Relaxed structures from a DFT study of Se on O's site in InGaZnO4 (P2/m); Ga and Zn ordered in rows, on the O site with 2 Ga and 2 Zn at a mean 2.03 Å

They can include metastable forms, forms that only their symmetry keeps from distorting, and reference structures, such as a clean host or a free molecule. Many lattices were held, and may come from another functional. Learned potentials proposed many of the starting structures, and made any amorphous part.

A supercell with the defect (24 Ga, 24 In, 95 O, 1 Se and 24 Zn atoms, charge +1, net moment 1 μB), relaxed in HSE06:
168
Lattice="-6.6269 -7.6318 8.5523 -6.6422 7.5823 -8.6074 -3.3892 -9.5682 -8.6349" pbc="T T T"
O -9.968 -1.927 -14.956
O -13.365 -5.82 -12.842
O -6.703 -5.785 -12.837
O -8.362 -2.909 -12.847
O -10.011 -0.04 -12.823
O -10.016 -5.789 -12.746
O -11.673 -2.908 -12.734
O -8.307 2.807 -12.646
In -11.709 -4.85 -11.788
In -8.368 -4.829 -11.829
In -10.024 -1.94 -11.773
In -8.34 0.895 -11.658
O -6.728 -3.88 -10.762
O -8.368 -6.78 -10.677
O -11.687 -6.745 -10.723
O -10.055 -3.855 -10.685
O -8.375 -1.05 -10.697
Zn -6.277 -3.619 -8.893
Ga -8.371 -7.062 -8.818
Ga -10.296 -3.715 -8.828
Zn -11.662 -6.729 -8.733
Zn -5.05 -6.71 -8.701
Zn -8.343 -1.022 -8.708
Ga -13.355 -9.599 -8.645
Ga -15 -6.76 -8.647
Ga -6.686 1.837 -8.583
Ga -8.323 4.681 -8.589
O -13.38 -7.717 -8.454
O -6.734 -7.795 -8.439
Se -8.265 -4.771 -8.395
O -10.119 -1.935 -8.433
O -6.711 3.719 -8.369
O -9.988 -7.732 -8.335
O -11.682 -4.778 -8.337
O -4.901 -4.775 -8.303
O -6.594 -1.851 -8.299
O -8.282 0.905 -8.294
O -13.372 -9.604 -6.494
O -6.75 -9.603 -6.464
O -15.026 -6.763 -6.507
O -11.582 -6.681 -6.393
O -8.397 -6.732 -6.371
O -4.984 -6.657 -6.362
O -10.029 -3.903 -6.353
O -3.384 -3.871 -6.416
O -11.692 -1.034 -6.442
O -5.036 -1.023 -6.423
O -6.71 1.814 -6.434
O -8.358 4.685 -6.43
O -9.947 -9.542 -6.348
O -13.235 -3.842 -6.333
O -8.264 -0.996 -6.347
O -9.916 1.875 -6.347
O -4.924 4.774 -6.307
Ga -14.977 -10.533 -6.238
Ga -8.343 -10.524 -6.152
Ga -3.364 -7.626 -6.158
O -6.582 -3.805 -6.22
Zn -11.667 -10.531 -6.114
Zn -5.04 -10.52 -6.103
Zn -13.31 -7.665 -6.115
Ga -9.988 -7.665 -6.122
Zn -6.69 -7.666 -6.057
Ga -11.63 -4.812 -6.112
Ga -4.982 -4.783 -6.09
Ga -6.638 -1.93 -6.092
Ga -8.312 0.891 -6.149
Zn -4.986 0.918 -6.06
Zn -6.645 3.764 -6.099
Zn -9.99 -1.96 -6.043
Zn -3.333 -1.937 -6.018
Zn -8.317 -4.802 -5.882
O -8.357 -10.532 -4.217
O -10.013 -7.672 -4.188
O -11.65 -4.833 -4.177
O -4.996 -4.804 -4.156
O -13.29 -1.972 -4.197
O -6.661 -1.931 -4.157
O -8.33 0.894 -4.205
O -9.985 -13.395 -4.12
O -11.642 -10.523 -4.127
O -13.29 -7.648 -4.126
O -6.663 -7.637 -4.073
O -9.957 -1.943 -4.055
O -11.602 0.914 -4.066
O -4.963 0.911 -4.085
O -8.299 -4.788 -3.984
O -3.31 -1.93 -4.041
In -11.656 -12.46 -3.179
In -13.324 -9.567 -3.186
In -8.356 -12.433 -3.105
In -10.003 -9.581 -3.098
In -6.69 -9.565 -3.104
In -11.652 -6.726 -3.07
In -5.019 -6.696 -3.057
In -13.297 -3.878 -3.084
In -11.63 -1.003 -3.075
In -8.315 -0.996 -3.056
In -4.987 -0.986 -3.054
In -6.665 1.849 -3.143
In -9.961 1.86 -3.06
In -3.302 1.86 -3.12
In -8.332 -6.724 -3.043
In -9.991 -3.852 -3.041
In -6.645 -3.837 -3.027
In -3.336 -3.842 -3.039
In -1.669 -0.981 -3.039
O -11.72 -14.356 -2.136
O -6.702 -11.485 -2.116
O -8.358 -8.644 -2.079
O -10.009 -5.78 -2.063
O -11.665 -2.917 -2.066
O -6.664 -0.034 -2.07
O -8.357 -14.331 -1.979
O -10.011 -11.483 -1.99
O -11.659 -8.641 -1.978
O -5.025 -8.608 -1.973
O -13.306 -5.789 -1.963
O -3.365 -5.766 -2.049
O -5.005 -2.897 -2.043
O -6.663 -5.752 -1.933
O -8.313 -2.887 -1.929
O -1.672 -2.885 -1.914
O -9.96 -0.036 -1.943
O -3.322 -0.031 -1.938
Zn -6.728 -11.447 -0.132
Zn -8.325 -8.61 -0.095
Zn -9.963 -5.751 -0.09
Zn -3.34 -5.746 -0.069
Zn -11.631 -2.902 -0.094
Zn -4.989 -2.896 -0.061
Zn -6.661 -0.094 -0.089
Ga -9.946 -11.478 -0.039
Ga -11.615 -8.583 -0.03
Ga -5.074 -8.552 -0.027
Ga -6.678 -5.742 0.002
Ga -8.32 -2.899 0
Ga -3.311 -0.097 0.004
O -9.968 -15.254 0.247
O -8.377 -12.46 0.159
O -10.035 -9.603 0.163
O -11.678 -6.726 0.178
O -5.07 -6.704 0.192
O -6.712 -3.867 0.198
O -8.37 -1.023 0.205
O -1.701 -1.023 0.225
O -6.626 -9.531 0.285
O -8.268 -6.681 0.295
O -9.921 -3.818 0.301
O -3.283 -3.812 0.318
O -11.565 -0.961 0.295
O -4.936 -0.957 0.308
O -6.688 -5.766 2.147
O -8.332 -2.906 2.15
O -8.246 -8.58 2.249
O -9.891 -5.722 2.248
O -4.916 -2.836 2.265
Ga -8.28 -6.698 2.441
Ga -9.933 -3.835 2.409
Zn -8.307 -12.417 2.536
Ga -6.636 -9.547 2.473
Zn -6.627 -3.831 2.529
Ga -3.313 -3.825 2.458
Zn -4.989 -6.685 2.561
O -8.279 -6.709 4.382
In -6.631 -5.734 5.536
O -6.664 -7.649 6.528
Zn -6.631 -7.625 8.504
